Relaxed surfaces of SnVO4 (Cmmm)

Miller indices refer to the conventional cell with roughly a = 6.5 Å, b = 6.5 Å, c = 3.1 Å. A slab's termination, or an adsorbate's site, needn't be the most stable one. Unless it was free, the lattice is the bulk crystal's, which may come from another functional.

A (100) slab (16 O, 4 Sn and 4 V atoms, net moment 4 μB), relaxed in r2SCAN+rVV10:
24
Lattice="3.1009 0 0 0 6.4596 0 0 0 26.7324" pbc="T T F"
O 0.03 6.456 7.2
V 1.378 6.456 8.208
O 1.527 1.97 8.26
O 1.527 4.482 8.26
Sn 3.076 3.226 8.641
O 3.066 6.456 9.612
O 3.091 3.226 10.611
Sn 3.098 6.456 11.615
O 1.546 1.351 11.724
O 1.546 5.101 11.724
V 1.544 3.226 11.852
O 3.094 3.226 13.031
O 3.095 6.456 13.687
V 1.545 6.456 14.865
O 1.542 1.872 14.993
O 1.542 4.581 14.993
Sn 3.091 3.226 15.103
O 3.098 6.456 16.107
O 0.022 3.226 17.106
Sn 0.013 6.456 18.076
O 1.562 1.253 18.458
V 1.71 3.226 18.51
O 1.562 5.2 18.458
O 3.058 3.226 19.518

A (201) slab (40 O, 10 Sn and 10 V atoms, net moment 6 μB), relaxed in r2SCAN+rVV10:
60
Lattice="5.5331 0 0 2.0082 10.4897 0 0 0 25.7789" pbc="T T F"
Sn 5.461 0.085 7.118
O 5.225 1.98 8.185
O 1.564 4.882 8.193
O 6.046 7.714 8.162
O 5.662 10.236 8.193
O 2.285 2.356 8.309
O 3.463 7.33 8.256
V 0.969 3.317 8.681
V 4.635 8.552 8.657
O 3.103 9.866 8.683
O 4.661 4.472 8.892
Sn 1.853 6.588 9.232
Sn 3.716 1.342 9.449
O 0.891 3.352 10.379
O 4.65 8.607 10.367
V 4.512 4.7 10.501
O 5.863 6.058 10.584
O 1.929 8.19 10.585
V 2.912 9.839 10.572
O 2.164 0.803 10.682
O 3.704 2.973 10.714
O 3.095 5.683 10.734
O 4.954 0.449 10.853
Sn 5.929 7.677 11.841
Sn 2.109 2.446 11.887
O 4.62 4.656 12.525
O 2.847 9.887 12.519
V 4.836 0.501 12.889
O 0.403 2.053 12.921
O 1.942 4.173 12.926
V 3.074 5.746 12.889
O 4.205 7.319 12.852
O 5.745 9.438 12.858
O 3.301 1.605 13.26
O 1.528 6.835 13.254
Sn 5.751 3.815 13.938
Sn 4.039 9.045 13.892
O 4.718 0.553 14.926
O 3.052 5.808 15.045
O 1.975 0.199 15.097
O 2.444 8.518 15.065
V 3.235 1.653 15.207
O 4.218 3.301 15.194
O 5.818 5.434 15.195
V 1.635 6.792 15.278
O 1.498 2.884 15.412
O 5.256 8.14 15.4
Sn 2.432 10.15 16.33
Sn 4.294 4.903 16.547
O 1.487 7.02 16.887
O 3.045 1.626 17.096
V 1.513 2.94 17.121
V 5.178 8.175 17.098
O 2.685 4.162 17.522
O 3.862 9.136 17.47
O 0.486 1.255 17.586
O 5.635 3.778 17.617
O 4.584 6.61 17.586
O 6.456 9.512 17.594
Sn 4.211 0.917 18.661
